Relaxed surfaces of La2NiMnO6 (P21/c)

Miller indices refer to the conventional cell with roughly a = 5.5 Å, b = 5.5 Å, c = 9.6 Å, beta = 125.2°. A slab's termination, or an adsorbate's site, needn't be the most stable one. Unless it was free, the lattice is the bulk crystal's, which may come from another functional.

A (010) slab (8 La, 4 Mn, 4 Ni and 24 O atoms, net moment 20 μB), relaxed in r2SCAN:
40
Lattice="5.4989 0 0 0.0191 7.7213 0 0 0 26.3692" pbc="T T F"
O 4.635 3.935 8.088
O 4.393 7.621 8.148
La 5.362 1.98 8.987
O 2.459 5.864 9.034
Ni 2.931 3.92 9.088
O 2.943 1.872 9.161
La 5.475 5.754 9.187
Mn 2.906 7.671 9.175
O 1.22 0.203 10.151
O 1.179 3.659 10.312
O 3.967 4.103 10.74
O 3.861 7.496 10.695
La 2.651 1.947 11.657
O 5.157 1.986 11.803
Mn 5.489 3.872 11.826
O 0.302 5.732 11.799
Ni 5.51 7.71 11.789
La 2.711 5.759 11.993
O 1.567 0.225 13.026
O 1.479 3.622 12.985
O 4.326 4.085 13.343
O 4.238 7.482 13.384
La 5.451 1.899 14.376
Mn 2.73 0.011 14.543
O 3.042 1.872 14.571
Ni 2.751 3.85 14.58
O 2.417 5.847 14.566
La 5.41 5.808 14.712
O 1.208 0.242 15.629
O 1.102 3.635 15.675
O 3.938 7.52 16.058
O 3.979 4.064 16.218
La 2.716 1.893 17.182
Mn 0.147 3.811 17.194
O 0.203 5.732 17.208
Ni 0.172 0.06 17.281
O 5.199 2.004 17.335
La 2.623 5.841 17.382
O 1.634 3.76 18.221
O 1.876 0.074 18.281

A (10-1) slab (8 La, 4 Mn, 4 Ni and 24 O atoms, net moment 20 μB), relaxed in r2SCAN:
40
Lattice="5.4536 0 0 0 7.7213 0 0 0 26.4843" pbc="T T F"
O 0.849 3.904 8.123
O 1.083 7.655 8.194
O 2.814 1.855 8.911
La 0.125 1.969 9.1
Ni 2.551 3.834 9.13
La 0.007 5.748 9.105
Mn 2.588 0.042 9.214
O 2.782 5.847 9.305
O 4.234 0.137 10.234
O 4.274 3.687 10.393
O 1.63 0.196 10.733
O 1.536 3.604 10.787
O 0.121 5.718 11.536
La 2.701 5.756 11.837
La 2.937 1.934 11.854
Mn 0.029 3.861 11.887
Ni 0.018 7.693 11.859
O 5.424 1.971 12.18
O 4 4.099 13.045
O 3.92 7.46 13.1
O 1.194 4.088 13.384
O 1.273 7.449 13.439
O 2.697 1.855 14.305
La 0.211 1.893 14.63
Ni 2.745 3.855 14.625
La 5.428 5.792 14.647
Mn 2.756 7.686 14.597
O 2.848 5.829 14.948
O 4.263 0.223 15.697
O 4.357 3.63 15.751
O 1.547 0.14 16.092
O 1.507 3.69 16.251
O 0.055 5.701 17.179
Mn 5.315 3.784 17.27
La 2.852 1.858 17.384
La 2.734 5.8 17.379
Ni 5.278 7.714 17.354
O 0.087 1.971 17.573
O 3.81 3.893 18.291
O 3.576 7.644 18.361
